Relaxed surfaces of Pt4ZnSi3 (Pmn21)

Miller indices refer to the conventional cell with roughly a = 7.0 Å, b = 6.1 Å, c = 5.6 Å. A slab's termination, or an adsorbate's site, needn't be the most stable one. Unless it was free, the lattice is the bulk crystal's, which may come from another functional.

A (210) slab (32 Pt, 24 Si and 8 Zn atoms), relaxed in PBEsol:
64
Lattice="5.5486 0 0 0 14.1071 0 0 0 25.3729" pbc="T T F"
Zn 4.541 7.116 7.275
Si 4.54 14.042 7.328
Si 3.723 3.527 7.514
Si 3.765 10.529 7.47
Pt 0.04 12.006 7.953
Pt 2.752 1.339 8.061
Pt 5.456 1.955 8.123
Pt 0.015 4.948 8.052
Pt 2.704 8.549 8.2
Pt 2.771 12.604 8.173
Pt 2.81 5.584 8.257
Pt 5.504 9.179 8.446
Si 0.991 6.987 8.92
Si 0.988 14.073 9.027
Zn 1.721 3.438 9.056
Si 1.737 10.62 9.145
Si 4.497 5.259 10.136
Si 3.798 1.826 10.186
Zn 4.499 12.399 10.167
Si 3.772 8.871 10.305
Pt 0.013 3.239 10.981
Pt 2.805 6.728 11.029
Pt 5.543 7.254 11.14
Pt 5.541 10.304 11.108
Pt 2.736 13.939 11.065
Pt 0.022 0.348 11.304
Pt 2.781 3.858 11.333
Pt 2.756 10.929 11.339
Si 1.745 1.821 12.138
Si 1.005 5.28 12.138
Zn 1.749 8.759 12.15
Si 0.98 12.349 12.138
Si 3.754 0.03 13.235
Zn 4.523 3.62 13.223
Si 3.779 7.099 13.235
Si 4.519 10.558 13.235
Pt 5.53 1.45 14.034
Pt 0.007 8.521 14.04
Pt 2.796 12.031 14.069
Pt 2.769 5.125 14.233
Pt 2.767 2.075 14.265
Pt 0.031 5.651 14.344
Pt 5.511 12.547 14.308
Pt 2.787 9.14 14.392
Si 0.998 3.508 15.068
Si 1.723 7.12 15.236
Si 1.024 10.553 15.187
Zn 1.725 14.087 15.206
Si 4.512 1.758 16.228
Zn 4.495 8.941 16.317
Si 3.763 12.413 16.346
Si 3.765 5.392 16.453
Pt 2.73 3.2 16.927
Pt 0.035 6.795 17.116
Pt 5.478 3.829 17.173
Pt 5.545 13.882 17.2
Pt 2.789 7.431 17.321
Pt 2.681 10.424 17.25
Pt 5.526 11.04 17.312
Pt 2.814 0.373 17.42
Si 0.991 1.849 17.903
Si 0.949 8.852 17.858
Si 1.765 12.444 18.044
Zn 1.767 5.263 18.098

A (110) slab (24 Pt, 18 Si and 6 Zn atoms), relaxed in PBEsol with the first 16 atoms held:
48
Lattice="5.5486 0 0 0 9.291 0 0 0 27.5637" pbc="T T F"
Zn 4.583 2.737 11.716
Pt 5.547 0.404 11.81
Pt 2.773 1.015 12.297
Zn 1.809 7.973 12.39
Si 3.736 6.101 12.865
Pt 2.746 3.909 13.052
Si 0.962 2.023 13.511
Pt 0.008 4.3 13.497
Si 4.496 0.052 13.95
Pt 5.547 7.175 14.022
Pt 2.773 7.578 14.691
Si 1.722 5.41 14.762
Pt 2.782 1.162 15.215
Si 3.736 3.439 15.202
Pt 5.521 1.553 15.661
Si 0.962 8.651 15.847
Zn 4.537 7.848 7.202
Pt 0.154 5.636 7.464
Zn 1.949 3.726 7.587
Pt 2.879 6.099 7.822
Si 3.749 2.001 8.247
Pt 2.732 9.1 8.52
Si 1.07 7.325 8.809
Pt 5.492 0.231 8.877
Pt 0.027 3.068 9.419
Si 4.488 5.223 9.379
Si 1.713 1.362 10.106
Pt 2.772 3.559 10.065
Si 3.776 8.655 10.596
Pt 2.803 6.384 10.684
Pt 5.547 6.827 10.939
Si 0.959 4.628 11.231
Zn 4.627 6.828 16.368
Pt -0.001 4.477 16.475
Pt 2.807 5.02 16.819
Zn 1.749 2.695 17.052
Pt 2.706 8.018 17.451
Si 3.861 0.859 17.557
Si 1.082 6.185 18.019
Pt 5.501 8.369 18.322
Si 4.461 4.04 18.639
Pt 0.049 1.909 18.928
Pt 2.812 2.3 19.289
Si 1.896 0.051 19.399
Pt 2.696 5.268 19.672
Si 3.575 7.528 19.725
Pt 5.445 5.805 19.972
Si 1.025 3.695 20.209

A (010) slab (16 Pt, 12 Si and 4 Zn atoms), relaxed in PBEsol with the first 12 atoms held:
32
Lattice="5.5486 0 0 0 6.9828 0 0 0 25.5999" pbc="T T F"
Pt 2.782 3.491 10.869
Pt 2.746 0 11.055
Pt 5.521 3.491 11.462
Pt 0.008 0 11.648
Si 3.736 1.771 12.361
Si 3.736 5.212 12.361
Zn 1.809 3.491 13.239
Si 1.722 0 13.331
Pt 5.547 1.815 13.938
Pt 5.547 5.168 13.938
Pt 2.773 1.677 14.707
Pt 2.773 5.306 14.707
Zn 1.944 3.495 7.254
Si 1.195 0 7.494
Pt 0.048 2.019 7.976
Pt 0.045 4.967 7.972
Pt 2.749 1.47 8.557
Pt 2.744 5.516 8.575
Si 4.017 3.494 8.856
Zn 4.661 0.002 9.23
Si 0.987 1.745 10.196
Si 0.971 5.238 10.2
Si 4.469 3.509 15.286
Zn 4.544 6.978 15.402
Si 0.91 1.82 16.394
Si 1.515 5.428 16.649
Pt 2.762 3.319 17.075
Pt 2.718 0.464 17.412
Pt 5.481 3.9 17.487
Pt 5.479 6.823 17.702
Si 3.634 5.341 18.164
Si 4.433 1.912 18.305

A (211) slab (32 Pt, 24 Si and 8 Zn atoms), relaxed in PBEsol with the first 28 atoms held:
64
Lattice="8.2674 0 0 -0.8196 10.7906 0 0 0 24.7692" pbc="T T F"
Si 1.214 10.105 10.52
Si 5.758 4.742 10.558
Pt 1.73 1.688 10.828
Pt 5.292 7.158 10.764
Zn 7.447 1.559 10.938
Si 2.261 4.27 10.893
Si 2.894 7.051 10.856
Si 5.985 9.698 10.932
Pt -0.124 4.025 11.044
Pt 3.6 9.509 11.149
Si 4.105 1.102 11.325
Zn 7.702 6.495 11.327
Pt 1.168 8.246 12.041
Pt 5.711 2.94 12.146
Pt 3.893 5.307 12.336
Pt -0.536 10.587 12.434
Si 2.034 1.606 13.22
Si 5.758 6.969 13.181
Pt 1.568 4.022 13.426
Si 7.437 3.915 13.517
Pt 5.454 9.342 13.49
Si 6.805 1.134 13.555
Si 2.261 6.562 13.593
Zn 2.903 9.213 13.599
Pt 4.419 0.889 13.705
Pt -0.124 6.374 13.81
Zn 3.978 3.359 13.989
Si -0.439 8.757 13.987
Pt 7.689 6.413 7.543
Si 1.238 7.923 7.906
Si 5.876 2.639 8.074
Zn 2.938 4.705 8.133
Si 5.764 7.613 8.085
Si 6.505 10.088 8.214
Pt 0.682 10.301 8.246
Si 2.222 1.765 8.324
Pt 5.474 4.952 8.261
Pt 8.108 1.852 8.381
Pt 3.49 7.194 8.451
Zn 3.189 9.72 8.5
Si 7.891 4.245 8.59
Pt 5.701 0.614 9.398
Pt 1.23 5.955 9.5
Pt 3.935 2.875 9.637
Pt 7.549 8.406 9.691
Pt 5.827 5.158 14.813
Pt 0.191 2.181 14.935
Pt 4.018 7.393 14.911
Pt 1.195 10.571 14.853
Si 2.026 3.971 15.87
Si 5.828 9.347 15.916
Pt 6.191 1.029 16.019
Pt 1.782 6.3 16.1
Si 6.819 3.391 16.228
Si 2.22 8.713 16.192
Si 3.864 0.77 16.261
Pt -0.188 8.444 16.287
Pt 4.425 3.29 16.441
Zn 7.693 5.804 16.582
Zn 0.218 0.179 16.725
Si 4.016 5.641 16.677
Pt 2.027 1.925 16.963
Pt 5.686 7.265 17.069
Pt 3.964 9.678 17.314
